Relaxed structures from a DFT study of one Ru atom on free-standing monolayer 1H-MoS2 with one Mo vacancy

They can include metastable forms and reference structures, such as a clean host or a free molecule. Learned potentials proposed many of the starting structures, and made any amorphous part.

A slab (Mo26RuS54), relaxed in r2SCAN+rVV10:
81
Lattice="14.2758 8.2421 0 -14.2758 8.2421 0 0 0 17" pbc="T T F"
S -7.924 4.579 6.497
S -4.752 4.576 6.497
S -1.578 4.563 6.514
S 1.576 4.563 6.514
S 4.75 4.576 6.497
S 7.922 4.579 6.497
S -9.496 7.321 6.509
S -6.334 7.323 6.488
S -3.164 7.325 6.487
S -0.001 7.319 6.495
S 3.162 7.325 6.487
S 6.331 7.323 6.489
S 9.493 7.321 6.509
S -11.114 10.063 6.523
S -7.933 10.074 6.497
S -4.761 10.074 6.488
S -1.583 10.086 6.486
S 1.581 10.086 6.486
S 4.759 10.074 6.488
S 7.93 10.074 6.497
S 11.112 10.064 6.523
S -3.196 12.821 6.507
S 3.194 12.821 6.507
S -0.001 12.88 6.501
S -0.001 1.724 6.675
S -12.706 7.364 6.68
S 12.702 7.363 6.677
Mo -4.75 8.241 8.044
Mo -1.583 8.249 8.044
Mo 1.581 8.249 8.044
Mo 4.748 8.241 8.044
Mo -0.001 11.007 8.044
Mo 6.344 10.988 8.05
Mo -1.63 13.744 8.049
Mo 1.628 13.743 8.05
Mo -4.766 2.752 8.063
Mo -1.611 2.751 8.086
Mo 1.608 2.751 8.086
Mo 4.764 2.752 8.064
Mo -9.494 5.49 8.066
Mo -6.337 5.495 8.05
Mo -3.172 5.503 8.055
Mo -0.001 5.497 8.065
Mo 3.17 5.503 8.055
Mo 6.335 5.495 8.051
Mo 9.492 5.49 8.066
Mo -7.904 8.241 8.056
Mo 7.902 8.241 8.056
Mo -11.037 8.251 8.091
Mo 11.035 8.251 8.09
Mo -6.346 10.988 8.05
Mo -3.178 10.98 8.05
Mo 3.176 10.98 8.05
S -7.913 4.57 9.614
S -4.758 4.588 9.611
S -1.596 4.603 9.626
S 1.594 4.603 9.626
S 4.756 4.588 9.612
S 7.912 4.571 9.614
S -9.45 7.317 9.635
S -6.322 7.324 9.609
S -3.166 7.338 9.604
S -0.001 7.34 9.606
S 3.164 7.338 9.604
S 6.32 7.325 9.609
S 9.448 7.317 9.635
S -11.078 10.086 9.642
S -7.918 10.075 9.611
S -4.76 10.067 9.605
S -1.579 10.08 9.6
S 1.577 10.08 9.6
S 4.758 10.067 9.605
S 7.916 10.075 9.611
S 11.076 10.085 9.641
S -3.199 12.795 9.614
S -0.001 12.845 9.599
S 3.197 12.795 9.614
S -0.001 1.958 9.766
S -12.478 7.236 9.798
S 12.476 7.236 9.796
Ru -0.001 16.426 10.514

A slab (Mo26RuS54), relaxed in r2SCAN+rVV10:
81
Lattice="14.2758 8.2421 0 -14.2758 8.2421 0 0 0 17" pbc="T T F"
S -3.187 1.842 6.942
S 3.161 1.825 6.947
S -4.766 4.583 6.944
S -1.595 4.596 6.938
S 1.579 4.586 6.942
S 4.753 4.574 6.944
S 7.928 4.578 6.946
S -9.516 7.317 6.942
S -6.35 7.328 6.944
S -3.181 7.332 6.942
S -0.005 7.33 6.944
S 3.171 7.322 6.944
S 6.344 7.32 6.943
S 9.519 7.322 6.935
S -7.938 10.072 6.944
S -4.765 10.077 6.943
S -1.596 10.071 6.944
S 1.585 10.066 6.944
S 4.758 10.064 6.942
S 7.923 10.067 6.944
S -3.175 12.826 6.935
S 0.001 12.804 6.942
S 3.182 12.805 6.938
S 6.345 12.815 6.944
S -0.015 1.852 6.954
S 12.769 7.373 7.012
S 1.595 15.546 6.954
Ru 0.119 0.069 8.5
Mo 4.75 2.743 8.5
Mo -1.626 2.78 8.5
Mo 1.574 2.762 8.5
Mo -6.349 5.496 8.5
Mo -3.179 5.503 8.5
Mo -0.008 5.501 8.5
Mo 3.168 5.492 8.5
Mo 6.34 5.491 8.5
Mo 9.52 5.497 8.5
Mo -11.097 8.225 8.5
Mo -7.935 8.24 8.5
Mo -4.765 8.246 8.5
Mo -1.595 8.243 8.5
Mo 1.585 8.238 8.5
Mo 4.758 8.235 8.5
Mo 7.931 8.233 8.5
Mo 11.07 8.261 8.5
Mo -6.351 10.988 8.5
Mo -3.181 10.995 8.5
Mo -0.005 10.977 8.5
Mo 3.176 10.98 8.5
Mo 6.341 10.982 8.5
Mo 9.504 10.992 8.5
Mo -1.587 13.699 8.5
Mo 1.594 13.686 8.5
Mo 4.76 13.727 8.5
S -0.015 1.852 10.046
S 12.769 7.373 9.988
S 1.595 15.546 10.046
S -3.187 1.841 10.058
S 3.161 1.825 10.053
S -4.766 4.583 10.056
S -1.595 4.596 10.062
S 1.579 4.586 10.058
S 4.753 4.574 10.056
S 7.929 4.578 10.054
S -9.516 7.317 10.058
S -6.35 7.328 10.056
S -3.181 7.332 10.058
S -0.005 7.33 10.056
S 3.171 7.322 10.057
S 6.344 7.32 10.057
S 9.52 7.322 10.065
S -7.938 10.072 10.056
S -4.765 10.077 10.057
S -1.596 10.071 10.056
S 1.585 10.066 10.057
S 4.759 10.064 10.058
S 7.923 10.067 10.056
S -3.176 12.826 10.065
S 0.001 12.804 10.058
S 3.182 12.805 10.062
S 6.345 12.815 10.056

A slab (Mo26RuS54, net moment 2 μB), relaxed in r2SCAN+rVV10:
81
Lattice="14.2758 8.2421 0 -14.2758 8.2421 0 0 0 17" pbc="T T F"
S -3.151 1.831 6.947
S 3.149 1.83 6.948
S -0.001 1.951 6.909
S -4.769 4.579 6.942
S -1.598 4.623 6.942
S 1.596 4.622 6.942
S 4.767 4.579 6.942
S -9.568 7.324 6.946
S -6.377 7.325 6.945
S -3.197 7.333 6.942
S -0.001 7.341 6.941
S 3.195 7.333 6.942
S 6.374 7.325 6.945
S 9.566 7.324 6.945
S -7.95 10.071 6.945
S -4.778 10.068 6.94
S -1.606 10.053 6.944
S 1.605 10.053 6.945
S 4.776 10.068 6.94
S 7.947 10.071 6.945
S 0 12.743 6.931
S -6.333 12.82 6.947
S -3.171 12.803 6.925
S 3.169 12.803 6.926
S 6.331 12.82 6.948
S -1.464 15.569 7.017
S 1.462 15.568 7.018
Ru -0.001 0.273 8.501
Mo -4.746 2.749 8.499
Mo 4.744 2.749 8.5
Mo -1.571 2.799 8.5
Mo 1.569 2.799 8.5
Mo -6.359 5.492 8.5
Mo -3.193 5.509 8.499
Mo -0.001 5.524 8.5
Mo 3.191 5.509 8.5
Mo 6.357 5.492 8.499
Mo -11.152 8.235 8.5
Mo -7.968 8.239 8.5
Mo -4.785 8.243 8.499
Mo -1.602 8.235 8.5
Mo 1.6 8.235 8.5
Mo 4.783 8.243 8.5
Mo 7.966 8.239 8.499
Mo 11.15 8.235 8.499
Mo -0.001 10.943 8.5
Mo -6.354 10.984 8.499
Mo -3.194 10.982 8.499
Mo 3.192 10.982 8.5
Mo 6.352 10.984 8.5
Mo -1.561 13.621 8.5
Mo 1.559 13.621 8.501
Mo -4.733 13.733 8.499
Mo 4.731 13.733 8.5
S -1.465 15.568 9.983
S 1.463 15.569 9.983
S -3.151 1.831 10.052
S 3.149 1.831 10.053
S -0.001 1.951 10.091
S -4.769 4.579 10.057
S -1.598 4.623 10.057
S 1.596 4.623 10.057
S 4.767 4.579 10.057
S -9.568 7.324 10.055
S -6.376 7.325 10.054
S -3.197 7.333 10.057
S -0.001 7.341 10.058
S 3.195 7.333 10.057
S 6.374 7.325 10.054
S 9.566 7.324 10.054
S -7.949 10.071 10.054
S -4.778 10.068 10.059
S -1.607 10.053 10.055
S 1.604 10.053 10.055
S 4.776 10.068 10.06
S 7.947 10.071 10.054
S -0.002 12.743 10.069
S -6.333 12.82 10.052
S -3.171 12.803 10.074
S 3.169 12.803 10.075
S 6.332 12.82 10.053
